Relaxed crystal structures

Ba2ZnN2 (I4/mmm), relaxed in r2SCAN+rVV10:
{"group": "I4/mmm", "cell": {"a": 4.146, "c": 12.873}, "sites": [["Ba", "4e", 0, 0, 0.3448], ["Zn", "2a", 0, 0, 0], ["N", "4e", 0, 0, 0.141]]}

Ba4ZnO2N2 (I4/mmm), relaxed in r2SCAN+rVV10:
{"group": "I4/mmm", "cell": {"a": 4.039, "c": 23.802}, "sites": [["Ba", "4e", 0, 0, 0.193], ["Ba", "4e", 0, 0, 0.4155], ["Zn", "2a", 0, 0, 0], ["O", "4e", 0, 0, 0.3057], ["N", "4e", 0, 0, 0.0765]]}

Ba2ZnN2 (Ibam), relaxed in r2SCAN+rVV10:
{"group": "Ibam", "cell": {"a": 11.132, "b": 6.229, "c": 5.418}, "sites": [["Ba", "8j", 0.1455, 0.6644, 0], ["Zn", "4a", 0, 0, 0.25], ["N", "8j", 0.0976, 0.2015, 0]]}

Ba2ZnAsN (P4/mmm), relaxed in r2SCAN+rVV10:
{"group": "P4/mmm", "cell": {"a": 5.719, "c": 3.818}, "sites": [["Ba", "2f", 0, 0.5, 0], ["Zn", "1b", 0, 0, 0.5], ["N", "1a", 0, 0, 0], ["As", "1d", 0.5, 0.5, 0.5]]}

Ba4ZnN3F (I4mm), relaxed in r2SCAN+rVV10:
{"group": "I4mm", "cell": {"a": 4.061, "c": 24.129}, "sites": [["Ba", "2a", 0, 0, 0.5871], ["Ba", "2a", 0, 0, 0.1874], ["Ba", "2a", 0, 0, 0.8026], ["Ba", "2a", 0, 0, 0.4216], ["Zn", "2a", 0, 0, -0.0028], ["N", "2a", 0, 0, 0.0719], ["N", "2a", 0, 0, 0.7012], ["N", "2a", 0, 0, 0.9208], ["F", "2a", 0, 0, 0.3088]]}

Ba4BeZnP4 (I222), relaxed in r2SCAN+rVV10:
{"group": "I222", "cell": {"a": 13.068, "b": 6.687, "c": 6.263}, "sites": [["Ba", "8k", 0.1396, 0.6935, 0.2507], ["Zn", "2a", 0, 0, 0], ["Be", "2c", 0, 0, 0.5], ["P", "8k", 0.1015, 0.1894, 0.2627]]}

Ba2ZnPN (C2/m), relaxed in r2SCAN+rVV10:
{"group": "C2/m", "cell": {"a": 12.723, "b": 6.135, "c": 9.664, "beta": 135.79}, "sites": [["Ba", "4i", 0.3861, 0, 0.5957], ["Ba", "4i", 0.8197, 0, 0.2327], ["Zn", "4i", 0.0418, 0, 0.1742], ["N", "4i", 0.1075, 0, 0.4261], ["P", "4i", 0.2114, 0, 0.1423]]}

Ba2ZnAsN (P-1), relaxed in r2SCAN:
{"group": "P-1", "cell": {"a": 6.558, "b": 6.674, "c": 6.698, "alpha": 91.87, "beta": 105.99, "gamma": 110.03}, "sites": [["Ba", "2i", 0.0678, 0.2968, 0.3697], ["Ba", "2i", 0.3634, 0.8703, 0.2255], ["Zn", "2i", 0.4361, 0.6018, 0.8092], ["As", "2i", 0.2057, 0.252, 0.8896], ["N", "2i", 0.3322, 0.7362, 0.5774]]}

Ba2ZnAsN (P21/m), relaxed in r2SCAN:
{"group": "P2_1/m", "cell": {"a": 7.159, "b": 4.188, "c": 9.699, "beta": 115.88}, "sites": [["Ba", "2e", 0.2436, 0.75, 0.0366], ["Ba", "2e", 0.8085, 0.75, 0.6215], ["Zn", "2e", 0.211, 0.25, 0.7516], ["As", "2e", 0.3594, 0.75, 0.6993], ["N", "2e", 0.0047, 0.25, 0.8278]]}

Ba2ZnPN (P21/m), relaxed in r2SCAN:
{"group": "P2_1/m", "cell": {"a": 7.078, "b": 4.097, "c": 9.62, "beta": 115.86}, "sites": [["Ba", "2e", 0.2468, 0.75, 0.0368], ["Ba", "2e", 0.8031, 0.75, 0.619], ["Zn", "2e", 0.2138, 0.25, 0.7478], ["P", "2e", 0.3543, 0.75, 0.6993], ["N", "2e", 0.0058, 0.25, 0.8268]]}

Ba2ZnBiN (P21/m), relaxed in r2SCAN+rVV10:
{"group": "P2_1/m", "cell": {"a": 7.404, "b": 4.407, "c": 9.921, "beta": 115.73}, "sites": [["Ba", "2e", 0.233, 0.75, 0.034], ["Ba", "2e", 0.8244, 0.75, 0.6321], ["Zn", "2e", 0.2028, 0.25, 0.7612], ["Bi", "2e", 0.3686, 0.75, 0.6981], ["N", "2e", 0.0024, 0.25, 0.8323]]}

Ba2ZnAsN (P21/m), relaxed in r2SCAN+rVV10:
{"group": "P2_1/m", "cell": {"a": 7.115, "b": 4.17, "c": 9.643, "beta": 116.05}, "sites": [["Ba", "2e", 0.2448, 0.75, 0.0363], ["Ba", "2e", 0.8056, 0.75, 0.6211], ["Zn", "2e", 0.2097, 0.25, 0.7501], ["As", "2e", 0.3586, 0.75, 0.6982], ["N", "2e", 0.0045, 0.25, 0.8282]]}
